Relaxed point defects in Ba3In2P4O16 (P21/c)

Each is one defect in a periodic cell, named by the atoms that it adds and removes. Nearby atoms may have rearranged, and its site needn't be the most stable one. Unless it was free, the lattice is the bulk crystal's, which may come from another functional.

One O vacancy (Ba12In8O63P16, charge +2), loosely relaxed in r2SCAN:
99
Lattice="-4.949 0 -8.3356 8.7824 -9.6711 -0.0019 -8.7824 -9.6711 0.0019" pbc="T T T"
O -2.356 -10.854 -8.257
Ba -4.943 -9.675 -8.298
O -3.177 -13.606 -8.24
O -3.584 -4.138 -8.187
Ba -7.559 -12.705 -7.93
Ba 0.827 -12.415 -7.635
O -4.65 -16.675 -7.512
O -4.552 -7.075 -7.414
P -5.848 -15.789 -7.216
P -5.612 -6.065 -7.079
P -10.703 -10.522 -7.008
O -9.192 -10.207 -7.001
P -2.003 -10.477 -6.812
O -0.491 -10.168 -6.689
O -0.75 -6.876 -6.687
O -5.456 -14.431 -6.576
O -11.565 -9.332 -6.617
O -9.672 -6.923 -6.537
O -6.856 -6.639 -6.451
O -2.872 -9.314 -6.377
In -8.174 -8.417 -6.37
O -5.169 -11.649 -6.339
In 0.688 -8.412 -6.314
O -5.082 -2.04 -6.329
In -3.676 -13.25 -6.189
O -0.083 -4.46 -6.185
O -0.268 -14.169 -6.072
O 2.111 -6.813 -6.101
O -5.163 -4.988 -6.106
In -3.569 -3.549 -6.064
O -6.393 -9.588 -5.955
O 2.457 -9.644 -6.013
O -2.105 -2.036 -6.008
O -2.191 -11.734 -5.911
P -0.937 -5.641 -5.764
O -2.438 -5.324 -5.764
O -2.628 -15.07 -5.718
P -1.117 -15.354 -5.627
P 2.841 -10.961 -5.285
P -5.955 -10.899 -5.238
O 1.605 -11.799 -4.98
Ba -4.148 -17.606 -4.77
O -7.111 -11.763 -4.75
Ba -4.21 -7.818 -4.663
O -8.674 -8.865 -4.314
O -0.49 -6.045 -4.347
O -0.704 -15.698 -4.185
Ba -6.784 -14.527 -4.234
O 0.209 -8.774 -4.242
Ba 1.854 -14.511 -4.148
O -4.261 -13.271 -4.132
O -5.027 -10.451 -4.081
O 3.654 -10.548 -4.049
O -4.179 -3.537 -4.041
Ba -0.737 -11.399 -3.584
Ba -0.828 -1.879 -3.62
O -6.62 -7.608 -3.433
O 2.297 -7.57 -3.333
P -7.823 -8.474 -3.093
P 1.063 -8.395 -3.024
P -3.955 -13.654 -2.686
P -3.902 -4.055 -2.633
O -2.616 -7.677 -2.523
O -2.398 -4.402 -2.499
O -2.806 -17.269 -2.372
O -2.453 -13.897 -2.441
O -7.398 -9.83 -2.406
In -1.236 -6.137 -2.414
O -4.813 -14.857 -2.316
O 1.395 -9.721 -2.294
O -4.782 -5.26 -2.334
O 1.774 -12.552 -2.23
In -1.307 -15.764 -2.143
O 0.386 -4.613 -2.092
O 0.132 -17.437 -1.998
In 3.194 -10.943 -2
In -5.457 -10.696 -2.03
O 6.623 -10.035 -1.991
O 0.232 -7.605 -1.955
O 0.504 -14.589 -1.786
O -4.348 -12.45 -1.768
O -2.241 -10.082 -1.781
O 4.62 -12.542 -1.657
O 4.28 -9.157 -1.518
O -4.494 -8.906 -1.544
P 5.798 -8.863 -1.482
P -2.95 -8.772 -1.462
P 0.925 -13.243 -1.134
O -0.267 -12.343 -0.846
P 0.126 -4.043 -0.704
O -0.609 -2.742 -0.732
Ba 2.798 -6.778 -0.611
Ba -6.196 -6.635 -0.525
O -1.768 -15.444 -0.097
O -6.203 -11.005 -0.073
O -2.518 -8.26 -0.091
O -0.983 -5.207 -0.116
O 6.244 -8.56 -0.044
Ba -0.01 -0.06 -0.026

One O vacancy (Ba12In8O63P16), loosely relaxed in r2SCAN:
99
Lattice="-4.949 0 -8.3356 8.7824 -9.6711 -0.0019 -8.7824 -9.6711 0.0019" pbc="T T T"
O -11.139 -10.878 -8.299
O -2.376 -10.881 -8.282
Ba 3.819 -9.685 -8.336
O -3.211 -3.947 -8.227
Ba -7.635 -12.719 -7.852
Ba 1.243 -12.715 -7.79
O -4.684 -16.658 -7.492
O -4.626 -6.947 -7.454
P -5.904 -15.793 -7.215
P -5.847 -6.085 -7.167
P -10.756 -10.494 -6.863
P -1.971 -10.508 -6.848
O -9.243 -10.211 -6.76
O -0.456 -10.233 -6.751
O -5.514 -14.432 -6.578
O -9.567 -6.892 -6.597
O -0.846 -6.892 -6.579
In -3.676 -13.246 -6.457
O -11.608 -9.295 -6.458
O -5.48 -4.747 -6.468
O -5.132 -11.627 -6.431
O -2.819 -9.321 -6.416
O -5.109 -1.976 -6.363
In -8.127 -8.422 -6.326
In 0.619 -8.429 -6.318
O -0.141 -14.142 -6.102
O -6.703 -6.802 -6.095
O 2.048 -6.816 -6.108
O -0.224 -4.475 -6.092
In -3.675 -3.592 -6.144
O -6.337 -9.574 -5.986
O 2.429 -9.607 -5.964
O -2.532 -15.014 -5.935
O -2.211 -11.75 -5.943
O -2.221 -2.038 -5.919
P -1.031 -15.31 -5.707
O -2.581 -5.378 -5.716
P -1.066 -5.664 -5.643
P -5.959 -10.932 -5.329
P 2.828 -10.938 -5.275
O -7.178 -11.792 -5.036
O 1.627 -11.814 -4.954
Ba -4.244 -17.546 -4.683
Ba -4.228 -7.882 -4.718
O -4.223 -13.339 -4.254
O -8.608 -8.785 -4.266
O 0.164 -8.792 -4.257
O -0.707 -15.657 -4.242
Ba -6.856 -14.483 -4.192
O -0.648 -6.027 -4.212
Ba 1.907 -14.499 -4.075
O -5.122 -10.565 -4.094
O 3.676 -10.551 -4.053
O -4.311 -3.663 -4.075
Ba -0.765 -11.492 -3.619
Ba -0.71 -1.799 -3.643
O -6.561 -7.543 -3.311
O 2.212 -7.544 -3.31
P -7.779 -8.411 -3.031
P 0.999 -8.415 -3.025
P -3.866 -13.68 -2.805
O -2.354 -13.967 -2.648
O -2.378 -4.3 -2.563
P -3.892 -4.01 -2.637
O -2.743 -17.278 -2.397
O -4.732 -14.861 -2.361
O -2.761 -7.59 -2.412
O 1.387 -9.758 -2.348
O -7.392 -9.748 -2.343
O -7.002 -12.537 -2.214
O -4.747 -5.183 -2.169
In -1.265 -15.736 -2.146
In -1.27 -6.081 -2.147
O 0.147 -17.366 -1.961
O 1.797 -12.587 -2.04
In -5.575 -10.921 -2.033
In 3.19 -10.932 -1.996
O -4.103 -12.449 -1.869
O -2.145 -10.01 -1.934
O 6.665 -10.023 -1.933
O 0.147 -7.704 -1.943
O 0.545 -4.917 -1.821
O 4.683 -12.437 -1.725
O -4.502 -9.107 -1.571
O 4.293 -9.126 -1.587
O 0.583 -14.64 -1.536
P -2.982 -8.823 -1.487
P 5.809 -8.845 -1.484
P 0.923 -3.573 -1.14
P 0.892 -13.214 -0.914
O -0.396 -12.353 -0.916
O -0.292 -2.701 -0.863
Ba 2.642 -6.596 -0.565
Ba -6.123 -6.768 -0.538
O -1.819 -15.447 -0.102
O -2.575 -8.462 -0.053
O -1.713 -5.705 -0.077
Ba -0.01 -9.654 -0.008
O 6.205 -8.513 -0.038

One O vacancy (Ba12In8O63P16, charge +1, atomic moments summing to 0.6 μB), loosely relaxed in r2SCAN:
99
Lattice="-4.949 0 -8.3356 8.7824 -9.6711 -0.0019 -8.7824 -9.6711 0.0019" pbc="T T T"
O -2.361 -10.869 -8.295
Ba -4.94 -9.666 -8.329
O -3.189 -13.627 -8.242
O -11.241 -10.673 -8.234
O -3.199 -3.887 -8.222
Ba -7.497 -12.805 -7.839
Ba 1.154 -12.743 -7.809
O -4.653 -6.95 -7.474
O -4.603 -16.73 -7.423
P -5.805 -15.822 -7.169
P -5.875 -6.088 -7.213
P -1.954 -10.511 -6.859
P -10.653 -10.572 -6.835
O -9.154 -10.282 -6.783
O -0.44 -10.22 -6.776
O -0.82 -6.868 -6.592
O -5.41 -14.483 -6.491
O -9.737 -7.05 -6.516
O -5.508 -4.734 -6.541
O -5.082 -11.662 -6.385
O -2.808 -9.331 -6.415
O -5.035 -1.918 -6.387
In -8.096 -8.411 -6.322
In 0.619 -8.414 -6.328
O -0.238 -14.294 -6.209
In -3.639 -13.269 -6.162
In -3.707 -3.615 -6.173
O -6.731 -6.785 -6.126
O 2.082 -6.826 -6.102
O -0.216 -4.45 -6.085
O -6.316 -9.596 -5.995
O 2.443 -9.576 -6.004
O -2.163 -11.751 -5.935
O -2.185 -2.084 -5.908
P -1.101 -15.418 -5.657
O -2.607 -15.095 -5.704
P -1.055 -5.646 -5.654
O -2.574 -5.375 -5.75
P -5.937 -10.941 -5.315
P 2.844 -10.916 -5.326
O 1.644 -11.81 -5.059
O -7.155 -11.803 -5.025
Ba -4.223 -7.879 -4.704
Ba -4.353 -17.513 -4.59
O -8.608 -8.81 -4.278
O 0.165 -8.776 -4.265
O -0.643 -15.694 -4.218
Ba -6.879 -14.482 -4.165
O -0.652 -6.016 -4.22
Ba -6.877 -4.836 -4.188
O -4.263 -13.281 -4.095
O -5.113 -10.553 -4.076
O 3.653 -10.52 -4.079
O -4.301 -3.6 -4.135
Ba -0.711 -11.424 -3.635
Ba -0.674 -1.837 -3.577
O -6.571 -7.548 -3.326
O 2.185 -7.509 -3.29
P -7.782 -8.417 -3.039
P 0.978 -8.397 -3.02
P -3.908 -13.669 -2.655
P -3.888 -3.988 -2.708
O -2.373 -4.272 -2.624
O -2.394 -13.945 -2.508
O -2.749 -17.254 -2.429
O 1.381 -9.741 -2.355
O -2.754 -7.622 -2.411
O -4.761 -14.874 -2.271
O -7.402 -9.757 -2.348
O -4.732 -5.186 -2.291
In -1.269 -15.742 -2.171
O -7.03 -12.505 -2.199
O 1.788 -12.537 -2.231
In -1.292 -6.076 -2.172
O 0.142 -17.376 -1.967
In -5.588 -10.9 -2.028
In 3.197 -10.912 -2.016
O -2.136 -10.04 -1.901
O 6.642 -10 -1.935
O 0.118 -7.704 -1.94
O 0.548 -14.588 -1.824
O 4.664 -12.443 -1.766
O 0.531 -4.903 -1.794
O -4.172 -12.459 -1.703
O -4.496 -9.131 -1.555
O 4.27 -9.088 -1.639
P -2.978 -8.844 -1.473
P 5.782 -8.813 -1.51
P 0.939 -13.245 -1.147
P 0.903 -3.556 -1.124
O -0.272 -12.37 -0.869
O -0.324 -2.698 -0.851
Ba -6.126 -6.604 -0.584
Ba 2.6 -6.599 -0.519
O -1.653 -15.441 -0.088
Ba 8.676 -9.677 -0.062
O 6.164 -8.461 -0.068
O -1.755 -5.72 -0.115
O -2.575 -8.467 -0.041

One O vacancy (Ba12In8O63P16, charge -2), loosely relaxed in r2SCAN:
99
Lattice="-4.949 0 -8.3356 8.7824 -9.6711 -0.0019 -8.7824 -9.6711 0.0019" pbc="T T T"
O -2.433 -10.815 -8.276
Ba -13.678 -9.678 -8.322
Ba -4.971 -9.603 -8.315
O -3.3 -13.556 -8.214
O -3.247 -3.971 -8.186
O -11.342 -10.843 -8.074
Ba -7.768 -12.676 -7.964
Ba 1.29 -12.695 -7.884
O -4.663 -16.671 -7.461
O -4.572 -6.916 -7.462
P -5.866 -15.776 -7.206
P -5.797 -6.07 -7.156
P -2.008 -10.486 -6.836
O -0.496 -10.193 -6.769
P -10.795 -10.475 -6.715
O -9.261 -10.242 -6.749
O -9.585 -6.847 -6.651
O -0.895 -6.859 -6.575
O -5.469 -14.446 -6.516
O -5.131 -11.681 -6.415
O -2.851 -9.318 -6.36
In -8.173 -8.411 -6.358
O -5.439 -4.753 -6.416
O -5.156 -1.955 -6.357
In 0.576 -8.392 -6.312
O -6.488 -9.703 -6.169
O -11.515 -9.237 -6.207
In -3.657 -3.528 -6.164
O -0.146 -14.128 -6.11
In -3.709 -13.248 -6.103
O -6.67 -6.819 -6.117
O 2.011 -6.779 -6.144
O -0.225 -4.45 -6.146
O 2.366 -9.589 -5.986
O -2.206 -11.737 -5.931
O -2.521 -14.994 -5.781
P -1.015 -15.308 -5.692
O -2.214 -2.011 -5.733
P -1.067 -5.618 -5.645
O -2.571 -5.314 -5.637
P -5.95 -10.902 -5.342
P 2.742 -10.928 -5.299
O 1.527 -11.798 -5.028
O -7.096 -11.809 -4.894
Ba -4.302 -17.603 -4.643
Ba -4.194 -7.839 -4.616
O -0.597 -15.733 -4.278
O -8.575 -8.793 -4.272
Ba 1.904 -14.5 -4.167
Ba -6.871 -14.449 -4.224
O -5.075 -10.339 -4.246
O 0.078 -8.764 -4.247
O -0.583 -5.96 -4.228
O -4.309 -3.58 -4.091
O 3.552 -10.557 -4.05
O -4.261 -13.167 -3.948
Ba -0.82 -11.406 -3.603
Ba -0.646 -1.732 -3.55
O 2.151 -7.565 -3.347
O -6.556 -7.534 -3.335
O -4.508 -15.491 -3.205
P -7.721 -8.464 -3.029
P 0.938 -8.403 -3.018
P -3.862 -14.16 -2.822
O -2.315 -14.128 -2.754
P -3.917 -3.968 -2.664
O -2.593 -17.478 -2.454
O -2.396 -4.202 -2.53
O -7.355 -9.794 -2.364
O 1.304 -9.767 -2.365
O -2.609 -7.436 -2.434
O -4.747 -5.183 -2.268
In -1.22 -15.853 -2.197
O 1.702 -12.521 -2.215
In -1.163 -5.936 -2.13
In 3.13 -10.912 -1.986
O 0.214 -17.403 -1.938
In -5.229 -11.052 -1.918
O -2.223 -9.874 -1.936
O 0.149 -7.67 -1.914
O 0.639 -4.81 -1.897
O 0.532 -14.604 -1.81
O 4.574 -12.448 -1.703
O 6.623 -10.18 -1.693
O 4.29 -9.138 -1.621
O -4.494 -8.71 -1.535
P -2.974 -8.614 -1.474
O -4.407 -13.867 -1.424
P 5.809 -8.913 -1.441
P 1.106 -3.404 -1.212
P 0.844 -13.238 -1.14
O -0.407 -12.393 -0.922
O -0.226 -2.646 -0.886
Ba 2.758 -6.377 -0.679
Ba -6.144 -6.636 -0.562
O -1.702 -15.397 -0.134
O -1.647 -5.629 -0.059
O 6.129 -8.415 -0.029
O -2.49 -8.318 -0.044

One O vacancy (Ba12In8O63P16, charge -1, atomic moments summing to 0.8 μB), loosely relaxed in r2SCAN:
99
Lattice="-4.949 0 -8.3356 8.7824 -9.6711 -0.0019 -8.7824 -9.6711 0.0019" pbc="T T T"
Ba -4.923 -19.319 -8.299
O -2.399 -10.849 -8.294
Ba -4.962 -9.64 -8.332
O -3.231 -13.599 -8.231
O -11.264 -10.794 -8.152
O -3.233 -3.991 -8.221
Ba 1.261 -12.705 -7.855
Ba -7.598 -12.657 -7.761
O -4.651 -16.627 -7.47
O -4.626 -6.944 -7.478
P -5.865 -15.751 -7.208
P -5.847 -6.086 -7.188
P -1.987 -10.474 -6.862
O -0.474 -10.187 -6.783
P -10.798 -10.469 -6.739
O -9.268 -10.229 -6.692
O -9.603 -6.858 -6.642
O -0.839 -6.851 -6.601
O -5.473 -14.411 -6.526
O -5.48 -4.747 -6.494
O -5.126 -11.651 -6.409
O -2.836 -9.286 -6.433
O -5.133 -1.952 -6.375
In -8.176 -8.41 -6.335
In 0.61 -8.396 -6.319
In -3.671 -13.24 -6.155
O -11.591 -9.269 -6.239
In -3.678 -3.566 -6.186
O -0.185 -14.125 -6.106
O -6.416 -9.629 -6.059
O -6.71 -6.806 -6.125
O 2.042 -6.772 -6.134
O -0.211 -4.442 -6.072
O 2.413 -9.569 -5.973
O -2.212 -11.699 -5.928
O -2.241 -2.039 -5.817
P -1.033 -15.319 -5.683
O -2.548 -15.023 -5.749
O -2.57 -5.349 -5.705
P -1.06 -5.636 -5.647
P -5.923 -10.895 -5.307
P 2.795 -10.913 -5.298
O 1.58 -11.783 -5.017
O -7.094 -11.786 -4.888
Ba -4.223 -7.864 -4.658
Ba -4.249 -17.472 -4.621
O -0.599 -15.732 -4.269
O -8.642 -8.773 -4.271
O 0.123 -8.783 -4.257
Ba -6.859 -14.481 -4.212
O -5.03 -10.406 -4.178
O -0.632 -6.029 -4.225
Ba -6.869 -4.828 -4.186
O -4.251 -13.218 -4.072
O 3.623 -10.542 -4.059
O -4.307 -3.622 -4.116
Ba -0.768 -11.461 -3.63
Ba -0.731 -1.752 -3.605
O -6.577 -7.572 -3.331
O 2.18 -7.551 -3.335
P -7.787 -8.444 -3.037
P 0.972 -8.413 -3.029
O -2.287 -14.101 -2.792
P -3.824 -13.923 -2.759
O -4.6 -15.251 -2.69
P -3.909 -4.003 -2.687
O -2.39 -4.264 -2.576
O -2.635 -17.408 -2.445
O -7.459 -9.797 -2.376
O 1.353 -9.76 -2.359
O -2.688 -7.592 -2.417
O -4.746 -5.209 -2.277
In -1.234 -15.811 -2.187
O 1.755 -12.534 -2.222
In -1.243 -6.037 -2.159
In -5.574 -11.065 -1.978
In 3.18 -10.912 -2.003
O 0.181 -17.382 -1.934
O -2.207 -10.031 -1.883
O 0.154 -7.687 -1.933
O 0.568 -4.837 -1.9
O 0.554 -14.604 -1.818
O 6.63 -10.135 -1.77
O 4.621 -12.465 -1.739
O 4.296 -9.117 -1.591
O -4.155 -13.067 -1.528
O -4.525 -8.983 -1.537
P 5.817 -8.883 -1.453
P -3.007 -8.79 -1.464
P 1.046 -3.46 -1.215
P 0.901 -13.248 -1.144
O -0.332 -12.392 -0.891
O -0.23 -2.632 -0.894
Ba -6.141 -6.655 -0.561
Ba 2.655 -6.535 -0.57
O -1.72 -15.376 -0.126
O -1.71 -5.689 -0.097
O -2.558 -8.433 -0.036
O 6.181 -8.43 -0.034
